Relaxed structures from a DFT study of the reaction SiHCl3(g) → SiHCl2* + Cl* (dissociative adsorption) at two bonded surface atoms (bare Ge and bare Ge) on otherwise H-covered Ge(110)

They can include metastable forms and reference structures, such as a clean host or a free molecule. Learned potentials proposed many of the starting structures, and made any amorphous part.

A slab (Cl3Ge60H23Si), relaxed in r2SCAN+rVV10 with the first 24 atoms held:
87
Lattice="12.0007 0 0 0 11.3144 0 0 0 27.5" pbc="T T F"
H 0 0.889 6
H 4 0.889 6
H 8.001 0.889 6
H 2 3.354 6
H 6 3.354 6
H 10.001 3.354 6
H 0 6.546 6
H 4 6.546 6
H 8.001 6.546 6
H 2 9.011 6
H 6 9.011 6
H 10.001 9.011 6
Ge 0 0 7.257
Ge 4 0 7.257
Ge 8.001 0 7.257
Ge 2 4.243 7.257
Ge 6 4.243 7.257
Ge 10.001 4.243 7.257
Ge 0 5.657 7.257
Ge 4 5.657 7.257
Ge 8.001 5.657 7.257
Ge 2 9.9 7.257
Ge 6 9.9 7.257
Ge 10.001 9.9 7.257
Ge 4.006 1.414 9.235
Ge 7.991 1.411 9.242
Ge 11.997 1.414 9.234
Ge 1.999 2.816 9.226
Ge 5.999 2.835 9.239
Ge 9.997 2.826 9.237
Ge 0.002 7.079 9.23
Ge 4.002 7.074 9.243
Ge 8.002 7.075 9.236
Ge 2.004 8.487 9.239
Ge 6.002 8.485 9.238
Ge 10.001 8.49 9.238
Ge 0.012 0.008 11.231
Ge 4.01 0 11.228
Ge 7.989 0 11.243
Ge 5.997 4.248 11.23
Ge 2.008 4.258 11.2
Ge 9.999 4.251 11.221
Ge 0.001 5.668 11.222
Ge 7.998 5.664 11.227
Ge 2.01 9.903 11.231
Ge 5.991 9.873 11.248
Ge 10.001 9.915 11.226
Ge 4.001 5.673 11.253
Ge 0.002 1.436 13.221
Ge 4.04 1.421 13.214
Ge 7.994 1.431 13.229
Ge 2.033 2.824 13.211
Ge 10.005 2.839 13.211
Ge 6.011 2.872 13.243
Ge 7.996 7.06 13.232
Ge 11.992 7.116 13.192
Ge 5.969 8.437 13.246
Ge 2.007 8.504 13.236
Ge 9.973 8.5 13.213
Ge 3.94 6.994 13.324
Ge 2.229 4.62 14.845
Ge 11.988 0.001 15.185
Ge 5.941 4.323 15.203
Ge 10.033 4.265 15.179
Ge 0.046 5.649 15.158
Ge 8.011 5.624 15.197
Ge 1.998 9.945 15.212
Ge 6.004 9.898 15.194
Ge 9.994 9.924 15.186
Ge 4.02 11.301 15.184
Ge 7.993 11.303 15.192
Ge 4.092 5.946 15.671
H 4.077 0.895 16.429
H 11.932 0.913 16.427
H 6.072 3.365 16.409
H 10.065 3.37 16.431
H 8.049 6.545 16.434
H 0.098 6.558 16.401
H 10.011 9.031 16.441
H 7.982 0.869 16.455
H 6.003 9.035 16.469
H 1.994 9.051 16.465
H 2.093 2.546 16.593
Si 2.071 2.576 18.068
Cl 3.772 3.449 18.738
Cl 0.458 3.656 18.658
Cl 1.943 0.687 18.796

A slab (Cl3Ge60H23Si), relaxed in r2SCAN+rVV10 with the first 24 atoms held:
87
Lattice="12.0007 0 0 0 11.3144 0 0 0 27.5" pbc="T T F"
H 0 0.889 6
H 4 0.889 6
H 8.001 0.889 6
H 2 3.354 6
H 6 3.354 6
H 10.001 3.354 6
H 0 6.546 6
H 4 6.546 6
H 8.001 6.546 6
H 2 9.011 6
H 6 9.011 6
H 10.001 9.011 6
Ge 0 0 7.257
Ge 4 0 7.257
Ge 8.001 0 7.257
Ge 2 4.243 7.257
Ge 6 4.243 7.257
Ge 10.001 4.243 7.257
Ge 0 5.657 7.257
Ge 4 5.657 7.257
Ge 8.001 5.657 7.257
Ge 2 9.9 7.257
Ge 6 9.9 7.257
Ge 10.001 9.9 7.257
Ge 4.007 1.415 9.234
Ge 7.991 1.411 9.241
Ge 11.997 1.415 9.235
Ge 2 2.817 9.229
Ge 6 2.835 9.239
Ge 9.996 2.826 9.238
Ge 0.002 7.08 9.227
Ge 4.003 7.073 9.243
Ge 8.003 7.074 9.238
Ge 2.005 8.487 9.236
Ge 6.003 8.485 9.239
Ge 10.001 8.491 9.239
Ge 0.012 0.01 11.233
Ge 4.012 0.002 11.226
Ge 7.989 0.004 11.243
Ge 5.999 4.246 11.232
Ge 9.998 4.249 11.223
Ge 2.008 4.259 11.206
Ge 7.997 5.665 11.232
Ge 11.999 5.665 11.214
Ge 2.012 9.906 11.224
Ge 5.992 9.875 11.25
Ge 10 9.918 11.226
Ge 4.005 5.671 11.251
Ge 0.004 1.433 13.228
Ge 4.038 1.421 13.214
Ge 7.995 1.433 13.231
Ge 2.032 2.824 13.222
Ge 10.007 2.838 13.217
Ge 6.01 2.871 13.247
Ge 7.995 7.062 13.238
Ge 11.988 7.12 13.173
Ge 2.009 8.493 13.215
Ge 9.971 8.505 13.213
Ge 3.946 6.994 13.318
Ge 5.969 8.445 13.252
Ge 2.229 4.63 14.85
Ge 0.046 5.669 15.14
Ge 5.938 4.326 15.207
Ge 10.043 4.272 15.182
Ge 8.013 5.622 15.205
Ge 2 9.923 15.187
Ge 5.997 9.91 15.202
Ge 9.995 9.925 15.19
Ge 0 11.302 15.186
Ge 4.003 11.304 15.183
Ge 7.994 11.306 15.195
Ge 4.097 5.957 15.666
H 3.998 0.903 16.424
H 11.989 0.882 16.44
H 6.052 3.372 16.419
H 10.099 3.382 16.44
H 8.051 6.545 16.44
H 0.087 6.591 16.373
H 1.999 9.032 16.443
H 10.007 9.027 16.441
H 7.99 0.878 16.455
H 5.999 9.044 16.475
H 1.625 2.976 16.894
Si 1.65 3.14 18.362
Cl 1.696 5.113 18.816
Cl 3.304 2.229 19.096
Cl 11.982 2.296 19.146

A slab (Cl3Ge60H23Si), relaxed in r2SCAN+rVV10 with the first 24 atoms held:
87
Lattice="12.0007 0 0 0 11.3144 0 0 0 27.5" pbc="T T F"
H 0 0.889 6
H 4 0.889 6
H 8.001 0.889 6
H 2 3.354 6
H 6 3.354 6
H 10.001 3.354 6
H 0 6.546 6
H 4 6.546 6
H 8.001 6.546 6
H 2 9.011 6
H 6 9.011 6
H 10.001 9.011 6
Ge 0 0 7.257
Ge 4 0 7.257
Ge 8.001 0 7.257
Ge 2 4.243 7.257
Ge 6 4.243 7.257
Ge 10.001 4.243 7.257
Ge 0 5.657 7.257
Ge 4 5.657 7.257
Ge 8.001 5.657 7.257
Ge 2 9.9 7.257
Ge 6 9.9 7.257
Ge 10.001 9.9 7.257
Ge 4.006 1.414 9.236
Ge 7.991 1.413 9.239
Ge 11.997 1.414 9.237
Ge 1.998 2.816 9.229
Ge 5.998 2.833 9.237
Ge 9.996 2.825 9.236
Ge 0.001 7.078 9.228
Ge 4.002 7.072 9.243
Ge 8.001 7.073 9.238
Ge 2.004 8.486 9.236
Ge 6.001 8.484 9.238
Ge 10 8.49 9.238
Ge 0.01 0.007 11.235
Ge 4.01 0 11.227
Ge 7.988 0.003 11.239
Ge 5.997 4.241 11.231
Ge 9.996 4.246 11.222
Ge 2.006 4.252 11.21
Ge 4.003 5.665 11.249
Ge 7.995 5.66 11.229
Ge 11.998 5.66 11.213
Ge 2.01 9.904 11.225
Ge 5.992 9.875 11.246
Ge 9.997 9.917 11.224
Ge 4.036 1.413 13.221
Ge 7.993 1.426 13.231
Ge 11.999 1.425 13.234
Ge 2.028 2.814 13.225
Ge 10.004 2.833 13.215
Ge 6.008 2.864 13.247
Ge 7.993 7.057 13.234
Ge 11.987 7.119 13.168
Ge 5.968 8.443 13.244
Ge 2.01 8.489 13.215
Ge 9.968 8.499 13.206
Ge 3.95 6.993 13.312
Ge 2.224 4.62 14.853
Ge 0.037 5.663 15.127
Ge 5.938 4.321 15.205
Ge 10.039 4.262 15.181
Ge 8.012 5.617 15.203
Ge 1.995 9.915 15.19
Ge 5.994 9.9 15.2
Ge 9.99 9.913 15.185
Ge 4 11.294 15.192
Ge 7.99 11.296 15.193
Ge 11.992 11.292 15.194
Ge 4.098 5.956 15.64
H 3.999 0.887 16.439
H 6.039 3.373 16.423
H 10.097 3.372 16.436
H 8.049 6.539 16.439
H 0.088 6.583 16.364
H 1.996 9.018 16.443
H 9.998 9.009 16.434
H 7.987 0.866 16.454
H 11.975 0.866 16.451
H 6 9.029 16.469
Cl 1.808 3.015 17.636
H 1.971 5.846 18.127
Si 1.458 4.657 18.813
Cl 11.463 4.823 19.127
Cl 2.415 4.399 20.58
